Relaxed structures: Fm-3m Au(110) on F-43m LiZnN(110)

4 cells of Au(110) on 3 of LiZnN(110), with [1-10] along [1-1-2]; the film is strained by +2.4% and +2.4% in the plane and −2.7% along its normal. The learned potential PET-MAD placed the film on the substrate, for up to three pairs of terminations. DFT then relaxed up to 6 Å on each side of the interface, with the rest of the substrate held and the rest of the film rigid, and the same atoms of each slab alone.

The interface (Au32Li39N39Zn39), relaxed in r2SCAN+rVV10:
149
Lattice="3.4364 4.8597 0 -6.8727 4.8597 0 0 0 46.08" pbc="T T F"
Li -0.003 0.002 6.667
Li -3.439 4.862 6.667
Li -0.003 4.862 6.667
N -1.715 3.62 7.025
N 1.721 3.62 7.025
N -1.715 8.48 7.025
Zn -3.436 2.649 7.183
Zn 0 2.649 7.183
Zn -3.436 7.509 7.183
N 0 1.207 8.648
Zn -5.156 4.84 8.623
Zn -1.72 4.84 8.623
Zn 1.717 4.84 8.623
N -3.436 6.067 8.648
N 0 6.067 8.648
Li -1.718 2.38 8.762
Li -5.154 7.239 8.762
Li -1.718 7.239 8.762
Li -0.001 0.005 10.381
Zn -3.436 2.446 10.42
Zn 0.001 2.446 10.42
N -5.154 3.646 10.41
N -1.717 3.645 10.41
N 1.719 3.645 10.41
Li -3.437 4.864 10.381
Li -0.001 4.864 10.381
Zn -3.436 7.306 10.42
N 0 1.215 12.107
Li -1.718 2.43 12.107
Li 1.718 2.43 12.107
Zn -5.154 4.86 12.107
Zn -1.718 4.86 12.107
Zn 1.718 4.86 12.107
N -3.436 6.075 12.107
N 0 6.075 12.107
Li -1.718 7.29 12.107
Li 0 0 13.825
Zn -3.436 2.43 13.825
Zn 0 2.43 13.825
N -5.154 3.645 13.825
N -1.718 3.645 13.825
N 1.718 3.645 13.825
Li -3.436 4.86 13.825
Li 0 4.86 13.825
Zn -3.436 7.29 13.825
N 0 1.215 15.543
Li -1.718 2.43 15.543
Li 1.718 2.43 15.543
Zn -5.154 4.86 15.543
Zn -1.718 4.86 15.543
Zn 1.718 4.86 15.543
N -3.436 6.075 15.543
N 0 6.075 15.543
Li -1.718 7.29 15.543
Li 0 0 17.261
Zn -3.436 2.43 17.261
Zn 0 2.43 17.261
N -5.154 3.645 17.261
N -1.718 3.645 17.261
N 1.718 3.645 17.261
Li -3.436 4.86 17.261
Li 0 4.86 17.261
Zn -3.436 7.29 17.261
N 0 1.215 18.98
Li -1.718 2.43 18.98
Li 1.718 2.43 18.98
Zn -5.154 4.86 18.98
Zn -1.718 4.86 18.98
Zn 1.718 4.86 18.98
N -3.436 6.075 18.98
N 0 6.075 18.98
Li -1.718 7.29 18.98
Li 0 0 20.698
Zn -3.436 2.43 20.698
Zn 0 2.43 20.698
N -5.155 3.645 20.698
N -1.718 3.645 20.698
N 1.718 3.645 20.698
Li -3.436 4.86 20.698
Li 0 4.86 20.698
Zn -3.436 7.29 20.698
N 0 1.215 22.416
Li -1.718 2.43 22.416
Li 1.718 2.43 22.416
Zn -5.154 4.86 22.416
Zn -1.718 4.86 22.416
Zn 1.718 4.86 22.416
N -3.436 6.075 22.416
N 0 6.075 22.416
Li -1.718 7.29 22.416
Zn -3.422 2.45 24.113
Zn -0.003 2.449 24.116
N -5.145 3.645 24.09
N -1.715 3.646 24.136
N 1.712 3.656 24.133
Li -3.393 4.87 24.136
Zn -3.439 7.316 24.09
Li -6.855 4.867 24.17
Li -0.06 4.873 24.18
Li -1.745 7.272 25.737
Li -1.698 2.417 25.811
N -3.438 6.083 25.801
Li -5.125 7.265 25.791
N 0.011 1.203 25.856
Zn -5.062 4.86 25.862
Zn 1.677 4.888 25.862
N -0.003 6.091 25.887
Zn -1.772 4.911 26.022
Zn -3.474 2.693 27.398
N -1.812 8.415 27.351
Zn 0.053 2.475 27.487
N -1.635 3.548 27.47
N 1.752 3.58 27.46
Zn -3.393 7.239 27.488
Li -3.439 9.64 27.55
Li 0.08 4.862 27.929
Li -4.631 4.682 28.723
Au -2.312 3.995 29.479
Au 2.245 3.804 29.641
Au -1.138 6.604 29.632
Au 0.461 1.434 29.801
Au -3.698 6.222 30.788
Au -2.081 1.486 30.89
Au -5.516 3.931 31.078
Au -0.147 3.954 31.115
Au -2.851 3.917 32.255
Au 2.328 3.877 32.445
Au -1.156 6.362 32.441
Au 0.57 1.491 32.54
Au -2.021 1.493 33.802
Au -3.697 6.303 33.793
Au -5.396 3.896 33.873
Au -0.318 3.92 33.878
Au 0.58 1.463 35.278
Au -2.856 3.892 35.278
Au 2.298 3.892 35.278
Au -1.138 6.322 35.278
Au -1.997 1.461 36.629
Au -5.433 3.891 36.629
Au -0.279 3.891 36.629
Au -3.715 6.321 36.629
Au 0.581 1.455 38.226
Au -2.855 3.885 38.226
Au 2.299 3.885 38.226
Au -1.137 6.315 38.226
Au -1.995 1.455 39.383
Au -5.431 3.885 39.383
Au -0.276 3.885 39.383
Au -3.713 6.315 39.383

The strained slab of Fm-3m Au(110) alone (Au32), relaxed in r2SCAN+rVV10:
32
Lattice="3.4364 4.8597 0 -6.8727 4.8597 0 0 0 23.04" pbc="T T F"
Au 0.593 1.462 6.685
Au -2.844 3.891 6.685
Au 2.311 3.891 6.685
Au -1.126 6.321 6.685
Au -1.986 1.461 7.845
Au -5.423 3.891 7.845
Au -0.268 3.891 7.845
Au -3.704 6.321 7.845
Au 0.589 1.463 9.441
Au -2.848 3.893 9.441
Au 2.307 3.893 9.441
Au -1.13 6.323 9.441
Au -1.989 1.464 10.781
Au -5.425 3.894 10.781
Au -0.271 3.894 10.781
Au -3.707 6.324 10.781
Au 0.588 1.464 12.25
Au -2.849 3.894 12.25
Au 2.306 3.894 12.25
Au -1.13 6.324 12.25
Au -1.99 1.463 13.601
Au -5.426 3.893 13.601
Au -0.272 3.893 13.601
Au -3.708 6.323 13.601
Au 0.589 1.457 15.198
Au -2.848 3.887 15.198
Au 2.307 3.887 15.198
Au -1.13 6.317 15.198
Au -1.987 1.457 16.355
Au -5.424 3.886 16.355
Au -0.269 3.886 16.355
Au -3.705 6.316 16.355
